Relaxed structures from a DFT study of Ta on Ru's site at the basal ⟨a⟩ edge dislocation in Ru (P63/mmc)

They can include metastable forms and reference structures, such as a clean host or a free molecule. Learned potentials proposed many of the starting structures, and made any amorphous part.

The defect in the dipole's cell (Ru743Ta), relaxed in PBEsol with the first 500 atoms held:
744
Lattice="41.8698 0 0 0.0729 25.5336 2.3305 0 0 9.3219" pbc="T T T"
Ru 9.901 5.577 0.554
Ru 4.471 1.298 0.74
Ru 15.733 1.311 0.733
Ru 7.262 1.406 0.698
Ru 10.095 1.443 0.69
Ru 12.938 1.419 0.696
Ru 4.173 5.471 0.749
Ru 16.022 5.474 0.738
Ru 7.103 5.578 0.681
Ru 13.245 5.621 0.669
Ru 21.319 1.009 0.784
Ru 40.768 1.008 0.784
Ru 1.676 1.15 0.764
Ru 18.534 1.159 0.763
Ru 26.981 4.971 0.786
Ru 35.134 4.976 0.785
Ru 24.264 5.072 0.781
Ru 37.849 5.077 0.781
Ru 21.541 5.201 0.775
Ru 40.57 5.202 0.775
Ru 1.43 5.335 0.768
Ru 18.815 5.339 0.767
Ru 8.628 3.496 1.405
Ru 11.547 3.532 1.365
Ru 0.19 3.17 1.537
Ru 20.036 3.173 1.536
Ru 2.963 3.311 1.514
Ru 17.249 3.324 1.504
Ru 5.788 3.47 1.456
Ru 14.428 3.473 1.461
Ru 31.063 7.032 1.546
Ru 25.691 7.139 1.548
Ru 28.376 7.061 1.546
Ru 33.751 7.065 1.547
Ru 36.436 7.144 1.549
Ru 23.187 11.537 1.545
Ru 38.963 11.541 1.546
Ru 22.799 3.031 1.552
Ru 39.3 3.033 1.553
Ru 23.013 7.254 1.551
Ru 39.115 7.257 1.551
Ru 20.35 7.39 1.56
Ru 41.782 7.389 1.557
Ru 2.553 7.53 1.575
Ru 17.712 7.539 1.58
Ru 5.15 7.698 1.622
Ru 15.136 7.723 1.636
Ru 20.576 11.691 1.563
Ru 41.578 11.687 1.561
Ru 2.316 11.837 1.58
Ru 17.971 11.848 1.583
Ru 4.92 11.984 1.602
Ru 15.368 11.998 1.605
Ru 7.533 12.089 1.621
Ru 10.146 12.115 1.636
Ru 12.755 12.094 1.623
Ru 20.738 16.004 1.55
Ru 41.43 16 1.55
Ru 2.19 16.139 1.56
Ru 18.112 16.15 1.561
Ru 4.835 16.262 1.568
Ru 7.493 16.35 1.574
Ru 15.468 16.273 1.569
Ru 10.153 16.38 1.577
Ru 12.812 16.356 1.575
Ru 7.663 7.888 1.708
Ru 12.62 7.874 1.74
Ru 10.159 7.818 1.769
Ru 11.422 5.6 2.842
Ru 8.68 5.588 2.918
Ru 8.665 1.425 3.028
Ru 11.523 1.447 3.008
Ru 14.332 1.374 3.049
Ru 5.598 5.536 3.048
Ru 0.287 1.079 3.105
Ru 19.927 1.083 3.104
Ru 3.072 1.224 3.084
Ru 17.135 1.235 3.081
Ru 5.876 1.366 3.051
Ru 28.34 4.937 3.118
Ru 33.775 4.941 3.117
Ru 25.622 5.018 3.114
Ru 36.492 5.023 3.114
Ru 22.904 5.135 3.109
Ru 39.209 5.138 3.109
Ru 0.062 5.268 3.103
Ru 20.179 5.269 3.102
Ru 2.804 5.402 3.094
Ru 17.424 5.408 3.087
Ru 14.637 5.551 3.055
Ru 28.409 9.181 3.082
Ru 31.069 9.156 3.08
Ru 33.728 9.185 3.083
Ru 25.753 9.265 3.088
Ru 36.386 9.271 3.089
Ru 23.11 9.389 3.096
Ru 39.031 9.393 3.096
Ru 20.483 9.535 3.108
Ru 41.662 9.532 3.106
Ru 2.405 9.682 3.123
Ru 17.877 9.694 3.126
Ru 20.646 13.848 3.094
Ru 41.514 13.845 3.095
Ru 2.259 13.991 3.11
Ru 18.035 14.002 3.112
Ru 4.883 14.128 3.126
Ru 15.413 14.139 3.127
Ru 7.516 14.218 3.138
Ru 12.781 14.225 3.141
Ru 10.149 14.255 3.145
Ru 2.106 18.274 3.105
Ru 18.208 18.285 3.106
Ru 4.784 18.389 3.108
Ru 15.529 18.399 3.109
Ru 7.47 18.469 3.11
Ru 10.157 18.503 3.111
Ru 12.845 18.476 3.11
Ru 1.918 22.499 3.104
Ru 18.419 22.509 3.104
Ru 4.67 22.621 3.091
Ru 15.664 22.633 3.09
Ru 7.418 22.709 3.08
Ru 10.166 22.745 3.076
Ru 12.916 22.717 3.08
Ru 4.992 9.849 3.151
Ru 15.295 9.866 3.158
Ru 7.577 9.971 3.202
Ru 10.145 9.992 3.228
Ru 12.716 9.982 3.209
Ru 10.095 3.496 3.707
Ru 12.965 3.523 3.729
Ru 4.374 3.387 3.818
Ru 15.847 3.402 3.819
Ru 7.219 3.535 3.766
Ru 6.004 24.78 3.836
Ru 14.339 24.794 3.835
Ru 8.776 24.852 3.818
Ru 11.563 24.857 3.816
Ru 24.178 2.965 3.89
Ru 37.924 2.969 3.89
Ru 21.42 3.101 3.875
Ru 40.679 3.101 3.876
Ru 1.574 3.241 3.858
Ru 18.645 3.248 3.851
Ru 29.719 7.038 3.877
Ru 32.407 7.041 3.877
Ru 27.032 7.095 3.877
Ru 35.094 7.098 3.878
Ru 24.351 7.192 3.88
Ru 37.776 7.198 3.88
Ru 21.679 7.32 3.885
Ru 40.451 7.322 3.884
Ru 1.236 7.458 3.894
Ru 19.028 7.463 3.896
Ru 3.858 7.61 3.922
Ru 16.419 7.627 3.931
Ru 24.496 11.463 3.868
Ru 37.652 11.47 3.869
Ru 21.881 11.614 3.884
Ru 40.271 11.614 3.884
Ru 1.012 11.762 3.901
Ru 19.273 11.769 3.903
Ru 3.618 11.914 3.922
Ru 16.671 11.926 3.925
Ru 6.225 12.043 3.942
Ru 14.065 12.057 3.946
Ru 0.873 16.07 3.886
Ru 19.427 16.079 3.886
Ru 3.511 16.205 3.895
Ru 16.792 16.215 3.895
Ru 6.163 16.311 3.901
Ru 14.141 16.321 3.902
Ru 8.823 16.374 3.906
Ru 11.482 16.376 3.906
Ru 0.649 20.329 3.881
Ru 19.677 20.339 3.882
Ru 3.369 20.455 3.876
Ru 16.955 20.466 3.876
Ru 6.086 20.557 3.871
Ru 8.803 20.618 3.868
Ru 11.521 20.618 3.868
Ru 14.239 20.567 3.871
Ru 0.451 24.524 3.873
Ru 19.899 24.53 3.872
Ru 3.228 24.663 3.855
Ru 17.116 24.674 3.852
Ru 6.408 7.809 3.983
Ru 13.884 7.835 4.021
Ru 8.841 12.116 3.961
Ru 11.449 12.112 3.962
Ru 8.9 7.882 4.086
Ru 11.399 7.853 4.086
Ru 10.269 5.571 5.209
Ru 13.051 5.58 5.301
Ru 21.319 1.009 5.445
Ru 40.768 1.008 5.445
Ru 1.677 1.151 5.426
Ru 18.533 1.158 5.423
Ru 4.471 1.296 5.399
Ru 15.732 1.314 5.398
Ru 7.263 1.408 5.362
Ru 10.099 1.441 5.35
Ru 12.938 1.415 5.354
Ru 26.981 4.971 5.446
Ru 35.133 4.976 5.447
Ru 24.264 5.072 5.442
Ru 37.85 5.078 5.442
Ru 21.542 5.2 5.436
Ru 40.57 5.203 5.437
Ru 1.424 5.335 5.429
Ru 18.805 5.34 5.428
Ru 4.2 5.466 5.408
Ru 16.055 5.485 5.403
Ru 6.974 5.611 5.356
Ru 27.08 9.217 5.416
Ru 29.738 9.161 5.411
Ru 32.398 9.161 5.412
Ru 35.058 9.222 5.416
Ru 24.429 9.324 5.422
Ru 37.711 9.328 5.423
Ru 21.794 9.461 5.431
Ru 40.349 9.462 5.431
Ru 1.101 9.605 5.444
Ru 19.177 9.613 5.447
Ru 21.949 13.77 5.415
Ru 40.21 13.77 5.416
Ru 0.951 13.918 5.433
Ru 19.341 13.926 5.434
Ru 3.57 14.062 5.449
Ru 0.77 18.21 5.434
Ru 19.542 18.219 5.433
Ru 3.444 18.335 5.437
Ru 16.87 18.346 5.438
Ru 6.126 18.435 5.439
Ru 14.188 18.442 5.44
Ru 8.813 18.493 5.441
Ru 11.502 18.498 5.441
Ru 0.54 22.431 5.442
Ru 19.799 22.439 5.442
Ru 3.295 22.563 5.428
Ru 17.041 22.574 5.428
Ru 6.044 22.671 5.416
Ru 8.793 22.734 5.408
Ru 11.54 22.739 5.406
Ru 14.29 22.681 5.415
Ru 3.703 9.761 5.466
Ru 16.585 9.782 5.469
Ru 6.28 9.925 5.505
Ru 14.003 9.938 5.516
Ru 16.725 14.076 5.45
Ru 6.198 14.183 5.463
Ru 8.833 14.246 5.474
Ru 14.098 14.19 5.466
Ru 11.465 14.251 5.474
Ru 8.864 9.995 5.552
Ru 11.425 9.997 5.553
Ru 8.654 3.524 6.037
Ru 5.778 3.46 6.131
Ru 11.563 3.492 6.06
Ru 14.411 3.491 6.104
Ru 10.173 24.868 6.145
Ru 22.8 3.03 6.213
Ru 39.301 3.033 6.214
Ru 0.189 3.17 6.199
Ru 20.034 3.174 6.195
Ru 2.968 3.313 6.171
Ru 17.253 3.323 6.17
Ru 31.063 7.032 6.207
Ru 25.691 7.139 6.209
Ru 28.375 7.061 6.207
Ru 33.75 7.065 6.208
Ru 36.436 7.144 6.209
Ru 23.013 7.254 6.212
Ru 39.115 7.258 6.212
Ru 20.35 7.39 6.219
Ru 41.782 7.389 6.219
Ru 2.556 7.528 6.234
Ru 17.717 7.541 6.242
Ru 23.187 11.538 6.206
Ru 38.963 11.541 6.207
Ru 20.576 11.691 6.224
Ru 41.578 11.687 6.222
Ru 2.316 11.837 6.241
Ru 17.971 11.849 6.244
Ru 20.739 16.005 6.21
Ru 41.43 15.999 6.211
Ru 2.19 16.139 6.221
Ru 18.112 16.15 6.222
Ru 4.835 16.262 6.229
Ru 7.493 16.349 6.235
Ru 15.468 16.273 6.23
Ru 10.152 16.38 6.238
Ru 12.812 16.356 6.235
Ru 2.01 20.394 6.209
Ru 18.316 20.404 6.209
Ru 4.727 20.509 6.204
Ru 15.597 20.52 6.204
Ru 7.445 20.594 6.2
Ru 10.162 20.626 6.198
Ru 12.879 20.6 6.2
Ru 21.291 24.456 6.213
Ru 40.931 24.453 6.213
Ru 1.84 24.595 6.194
Ru 18.507 24.604 6.193
Ru 4.617 24.726 6.174
Ru 15.727 24.736 6.174
Ru 7.388 24.823 6.159
Ru 12.949 24.831 6.153
Ru 5.148 7.696 6.282
Ru 15.139 7.734 6.302
Ru 4.92 11.984 6.263
Ru 15.369 11.998 6.266
Ru 7.533 12.088 6.28
Ru 10.145 12.115 6.297
Ru 12.755 12.094 6.286
Ru 10.139 7.82 6.431
Ru 7.669 7.877 6.381
Ru 12.633 7.89 6.387
Ru 8.727 5.606 7.514
Ru 11.46 5.591 7.553
Ru 3.073 1.223 7.745
Ru 17.135 1.237 7.741
Ru 5.872 1.363 7.715
Ru 8.673 1.441 7.674
Ru 11.529 1.432 7.689
Ru 14.325 1.382 7.705
Ru 5.578 5.539 7.727
Ru 14.614 5.551 7.693
Ru 28.409 9.181 7.743
Ru 31.068 9.156 7.74
Ru 33.728 9.184 7.744
Ru 25.753 9.266 7.749
Ru 7.418 22.709 7.742
Ru 10.167 22.744 7.737
Ru 12.915 22.716 7.74
Ru 0.286 1.079 7.766
Ru 19.926 1.083 7.765
Ru 28.34 4.937 7.779
Ru 33.775 4.941 7.779
Ru 25.622 5.018 7.775
Ru 36.492 5.023 7.775
Ru 22.904 5.135 7.77
Ru 39.209 5.138 7.77
Ru 0.06 5.268 7.764
Ru 20.178 5.269 7.763
Ru 2.807 5.401 7.752
Ru 17.427 5.41 7.752
Ru 36.386 9.271 7.75
Ru 23.109 9.389 7.757
Ru 39.031 9.393 7.757
Ru 20.483 9.535 7.768
Ru 41.662 9.532 7.768
Ru 2.405 9.682 7.783
Ru 17.878 9.694 7.788
Ru 4.992 9.846 7.812
Ru 15.296 9.871 7.82
Ru 20.646 13.849 7.755
Ru 41.515 13.844 7.756
Ru 2.259 13.991 7.771
Ru 18.035 14.002 7.772
Ru 4.883 14.127 7.786
Ru 15.413 14.14 7.789
Ru 7.516 14.219 7.8
Ru 12.781 14.225 7.801
Ru 10.149 14.255 7.806
Ru 2.105 18.275 7.767
Ru 18.207 18.285 7.767
Ru 4.785 18.389 7.769
Ru 15.53 18.399 7.77
Ru 7.469 18.47 7.771
Ru 10.158 18.503 7.772
Ru 12.845 18.476 7.771
Ru 1.919 22.499 7.765
Ru 18.419 22.508 7.765
Ru 4.671 22.622 7.751
Ru 15.664 22.633 7.752
Ru 7.572 9.978 7.861
Ru 10.147 9.992 7.889
Ru 12.711 9.979 7.872
Ru 7.233 3.523 8.403
Ru 10.09 3.501 8.373
Ru 12.978 3.547 8.415
Ru 21.419 3.101 8.536
Ru 40.678 3.101 8.538
Ru 1.576 3.241 8.517
Ru 18.647 3.249 8.515
Ru 4.365 3.387 8.488
Ru 15.836 3.402 8.469
Ru 29.719 7.039 8.538
Ru 32.407 7.04 8.538
Ru 27.032 7.094 8.539
Ru 35.094 7.1 8.539
Ru 24.351 7.193 8.541
Ru 37.776 7.197 8.541
Ru 21.679 7.32 8.545
Ru 40.451 7.322 8.545
Ru 24.496 11.464 8.529
Ru 37.652 11.469 8.53
Ru 21.881 11.613 8.545
Ru 40.271 11.614 8.545
Ru 0.873 16.071 8.547
Ru 19.428 16.078 8.547
Ru 0.649 20.33 8.542
Ru 19.678 20.338 8.543
Ru 3.37 20.455 8.537
Ru 16.956 20.466 8.537
Ru 6.086 20.557 8.532
Ru 8.803 20.615 8.529
Ru 11.521 20.622 8.529
Ru 14.238 20.566 8.532
Ru 0.45 24.524 8.534
Ru 19.899 24.531 8.533
Ru 3.229 24.663 8.515
Ru 17.116 24.675 8.513
Ru 6.003 24.781 8.498
Ru 8.778 24.85 8.479
Ru 14.338 24.793 8.495
Ru 11.565 24.858 8.479
Ru 24.178 2.964 8.551
Ru 37.923 2.969 8.551
Ru 1.237 7.458 8.554
Ru 19.03 7.463 8.559
Ru 3.858 7.607 8.583
Ru 16.42 7.631 8.595
Ru 1.012 11.762 8.562
Ru 19.273 11.769 8.564
Ru 3.618 11.912 8.583
Ru 16.671 11.928 8.587
Ru 6.224 12.047 8.604
Ru 8.841 12.112 8.62
Ru 11.449 12.118 8.625
Ru 14.064 12.053 8.607
Ru 3.511 16.204 8.556
Ru 16.792 16.216 8.557
Ru 6.163 16.312 8.562
Ru 14.141 16.32 8.564
Ru 8.823 16.373 8.567
Ru 11.483 16.377 8.567
Ru 6.411 7.811 8.66
Ru 13.888 7.837 8.66
Ru 8.905 7.877 8.739
Ru 11.405 7.865 8.753
Ru 27.08 9.218 10.076
Ru 29.738 9.159 10.072
Ru 32.398 9.162 10.073
Ru 35.058 9.221 10.077
Ru 24.429 9.323 10.083
Ru 37.71 9.328 10.084
Ru 21.794 9.461 10.093
Ru 40.349 9.461 10.092
Ru 1.102 9.605 10.105
Ru 19.177 9.613 10.107
Ru 3.701 9.763 10.126
Ru 16.581 9.779 10.133
Ru 21.949 13.771 10.076
Ru 40.21 13.77 10.077
Ru 0.951 13.918 10.094
Ru 19.341 13.926 10.095
Ru 3.57 14.063 10.11
Ru 16.725 14.075 10.112
Ru 6.198 14.181 10.124
Ru 8.833 14.248 10.134
Ru 11.465 14.249 10.136
Ru 14.098 14.192 10.126
Ru 0.77 18.21 10.094
Ru 19.542 18.219 10.095
Ru 3.444 18.335 10.098
Ru 16.87 18.346 10.099
Ru 6.126 18.434 10.101
Ru 14.188 18.444 10.101
Ru 8.813 18.495 10.102
Ru 11.502 18.497 10.102
Ru 0.54 22.431 10.102
Ru 19.8 22.439 10.104
Ru 3.295 22.563 10.089
Ru 17.041 22.575 10.089
Ru 6.044 22.671 10.077
Ru 8.793 22.735 10.068
Ru 11.541 22.739 10.069
Ru 14.289 22.68 10.076
Ru 6.283 9.923 10.167
Ru 14.004 9.938 10.177
Ru 8.863 10.001 10.21
Ru 11.424 9.991 10.218
Ru 4.617 24.724 10.837
Ru 15.725 24.739 10.833
Ru 7.392 24.823 10.816
Ru 12.953 24.833 10.817
Ru 10.167 24.869 10.807
Ru 2.01 20.394 10.87
Ru 18.316 20.404 10.87
Ru 4.728 20.509 10.865
Ru 15.597 20.52 10.865
Ru 7.445 20.593 10.861
Ru 10.162 20.626 10.859
Ru 12.88 20.6 10.861
Ru 21.292 24.456 10.874
Ru 40.932 24.453 10.874
Ru 1.84 24.595 10.855
Ru 18.506 24.604 10.854
Ru 29.664 0.645 0.813
Ru 26.88 0.744 0.808
Ru 32.431 0.651 0.813
Ru 35.218 0.755 0.806
Ru 24.097 0.873 0.797
Ru 37.996 0.878 0.796
Ru 29.7 4.907 0.785
Ru 32.413 4.911 0.785
Ru 28.437 11.305 1.525
Ru 31.072 11.271 1.521
Ru 33.709 11.31 1.526
Ru 25.806 11.4 1.534
Ru 36.341 11.409 1.536
Ru 28.506 15.549 1.487
Ru 31.074 15.497 1.469
Ru 33.652 15.548 1.497
Ru 25.931 15.686 1.522
Ru 36.225 15.702 1.526
Ru 23.346 15.851 1.539
Ru 38.816 15.854 1.542
Ru 28.309 2.809 1.568
Ru 31.051 2.764 1.571
Ru 33.795 2.816 1.567
Ru 25.557 2.906 1.561
Ru 36.547 2.913 1.561
Ru 31.063 17.647 2.904
Ru 31.078 13.395 3.046
Ru 28.606 17.641 3.007
Ru 33.537 17.668 3
Ru 26.092 17.836 3.048
Ru 31.043 0.636 3.147
Ru 28.276 0.684 3.143
Ru 33.825 0.699 3.139
Ru 25.489 0.805 3.133
Ru 36.607 0.813 3.132
Ru 22.706 0.941 3.121
Ru 39.384 0.943 3.119
Ru 31.057 4.903 3.114
Ru 28.46 13.431 3.053
Ru 33.693 13.438 3.057
Ru 25.852 13.544 3.064
Ru 36.301 13.555 3.066
Ru 23.252 13.694 3.079
Ru 38.904 13.698 3.081
Ru 36.066 17.86 3.058
Ru 23.503 18.003 3.086
Ru 38.669 18.007 3.091
Ru 20.87 18.147 3.101
Ru 41.31 18.141 3.101
Ru 23.939 22.227 3.133
Ru 38.279 22.23 3.132
Ru 21.174 22.368 3.117
Ru 41.039 22.364 3.116
Ru 29.615 21.949 3.196
Ru 32.64 21.955 3.205
Ru 26.752 22.089 3.167
Ru 35.486 22.101 3.156
Ru 29.792 15.507 3.805
Ru 32.363 15.517 3.808
Ru 27.216 15.603 3.836
Ru 34.939 15.62 3.843
Ru 29.68 2.78 3.9
Ru 32.423 2.784 3.898
Ru 26.934 2.851 3.895
Ru 35.17 2.861 3.894
Ru 27.12 11.344 3.86
Ru 29.754 11.28 3.852
Ru 32.391 11.282 3.853
Ru 35.027 11.351 3.862
Ru 24.641 15.77 3.863
Ru 37.516 15.78 3.864
Ru 22.045 15.928 3.876
Ru 40.119 15.927 3.877
Ru 34.325 19.94 3.946
Ru 25.13 20.068 3.901
Ru 37.073 20.074 3.897
Ru 22.394 20.202 3.889
Ru 39.809 20.199 3.888
Ru 31.119 24.013 3.945
Ru 28.287 24.111 3.925
Ru 33.961 24.126 3.92
Ru 25.466 24.244 3.902
Ru 36.767 24.255 3.901
Ru 22.677 24.388 3.888
Ru 39.55 24.388 3.887
Ru 27.947 19.947 3.953
Ta 31.115 19.917 4.073
Ru 29.865 17.6 5.304
Ru 32.291 17.611 5.303
Ru 27.359 17.741 5.34
Ru 29.699 4.91 5.446
Ru 32.414 4.91 5.445
Ru 29.768 13.402 5.378
Ru 32.386 13.406 5.378
Ru 27.153 13.478 5.387
Ru 34.999 13.491 5.391
Ru 24.552 13.618 5.402
Ru 37.602 13.625 5.403
Ru 34.797 17.767 5.372
Ru 24.811 17.928 5.406
Ru 37.359 17.935 5.412
Ru 22.193 18.077 5.424
Ru 39.985 18.074 5.426
Ru 29.666 0.648 5.478
Ru 26.883 0.74 5.47
Ru 32.433 0.654 5.476
Ru 35.218 0.755 5.468
Ru 24.098 0.872 5.458
Ru 37.996 0.878 5.457
Ru 28.169 22.013 5.519
Ru 34.074 22.029 5.5
Ru 25.335 22.155 5.477
Ru 36.886 22.163 5.475
Ru 22.556 22.298 5.455
Ru 39.661 22.297 5.451
Ru 31.115 21.913 5.601
Ru 28.501 15.533 6.146
Ru 31.08 15.492 6.134
Ru 28.309 2.808 6.228
Ru 31.052 2.772 6.231
Ru 33.795 2.816 6.229
Ru 25.558 2.906 6.222
Ru 36.548 2.914 6.221
Ru 28.436 11.301 6.186
Ru 31.073 11.273 6.183
Ru 33.71 11.308 6.187
Ru 25.806 11.401 6.196
Ru 36.341 11.409 6.197
Ru 33.652 15.55 6.156
Ru 25.931 15.686 6.183
Ru 36.226 15.701 6.187
Ru 23.346 15.85 6.2
Ru 38.815 15.854 6.202
Ru 26.524 20.005 6.25
Ru 35.686 20.015 6.246
Ru 23.753 20.134 6.225
Ru 38.45 20.135 6.223
Ru 21.032 20.269 6.216
Ru 41.167 20.263 6.216
Ru 32.55 24.078 6.25
Ru 26.873 24.169 6.241
Ru 35.365 24.184 6.239
Ru 24.069 24.316 6.226
Ru 38.161 24.321 6.224
Ru 29.276 19.85 6.339
Ru 32.948 19.877 6.313
Ru 29.689 24.047 6.274
Ru 28.597 17.639 7.638
Ru 31.036 17.645 7.605
Ru 28.459 13.432 7.714
Ru 31.076 13.392 7.709
Ru 33.693 13.438 7.716
Ru 25.851 13.543 7.725
Ru 36.3 13.556 7.728
Ru 23.251 13.694 7.74
Ru 38.904 13.698 7.742
Ru 33.54 17.661 7.655
Ru 26.087 17.837 7.716
Ru 36.062 17.858 7.723
Ru 23.503 18.005 7.747
Ru 38.669 18.006 7.75
Ru 31.048 0.638 7.806
Ru 28.273 0.683 7.8
Ru 33.822 0.699 7.805
Ru 25.49 0.805 7.793
Ru 36.607 0.816 7.791
Ru 22.706 0.941 7.782
Ru 39.384 0.943 7.781
Ru 31.057 4.902 7.776
Ru 20.869 18.147 7.761
Ru 41.311 18.141 7.762
Ru 32.649 21.975 7.848
Ru 26.745 22.088 7.824
Ru 35.484 22.097 7.823
Ru 23.942 22.226 7.796
Ru 38.279 22.231 7.79
Ru 21.172 22.369 7.778
Ru 41.039 22.364 7.777
Ru 29.664 21.889 7.894
Ru 27.12 11.345 8.521
Ru 29.754 11.28 8.514
Ru 32.391 11.282 8.515
Ru 35.026 11.353 8.523
Ru 29.789 15.51 8.46
Ru 32.359 15.516 8.465
Ru 27.212 15.599 8.502
Ru 34.936 15.621 8.505
Ru 24.641 15.77 8.522
Ru 37.517 15.78 8.525
Ru 22.044 15.928 8.538
Ru 40.119 15.927 8.538
Ru 39.807 20.198 8.548
Ru 22.677 24.387 8.548
Ru 39.55 24.388 8.548
Ru 29.681 2.779 8.56
Ru 32.422 2.784 8.56
Ru 26.935 2.852 8.555
Ru 35.17 2.861 8.555
Ru 27.886 19.926 8.615
Ru 34.252 19.968 8.608
Ru 25.142 20.072 8.563
Ru 37.086 20.072 8.559
Ru 22.387 20.202 8.55
Ru 31.124 24.019 8.601
Ru 28.299 24.089 8.58
Ru 33.96 24.122 8.58
Ru 25.468 24.243 8.564
Ru 36.767 24.253 8.561
Ru 31.475 19.863 8.705
Ru 29.862 17.625 9.922
Ru 29.767 13.405 10.037
Ru 32.384 13.412 10.04
Ru 32.289 17.61 9.959
Ru 27.354 17.741 10.024
Ru 34.797 17.762 10.026
Ru 27.155 13.482 10.051
Ru 34.998 13.489 10.05
Ru 24.552 13.617 10.062
Ru 37.602 13.626 10.065
Ru 24.811 17.926 10.063
Ru 37.36 17.937 10.071
Ru 22.191 18.077 10.086
Ru 39.985 18.074 10.088
Ru 25.338 22.157 10.142
Ru 36.887 22.162 10.133
Ru 22.555 22.298 10.115
Ru 39.66 22.298 10.113
Ru 31.12 21.883 10.238
Ru 28.169 22.009 10.175
Ru 34.064 22.045 10.178
Ru 26.53 20.009 10.917
Ru 35.681 20.016 10.898
Ru 23.752 20.134 10.885
Ru 38.45 20.135 10.885
Ru 21.032 20.269 10.877
Ru 41.167 20.263 10.876
Ru 29.712 24.056 10.912
Ru 32.518 24.053 10.916
Ru 26.87 24.171 10.903
Ru 35.37 24.19 10.901
Ru 24.07 24.316 10.887
Ru 38.158 24.321 10.885
Ru 29.288 19.839 10.97
Ru 32.92 19.868 10.952
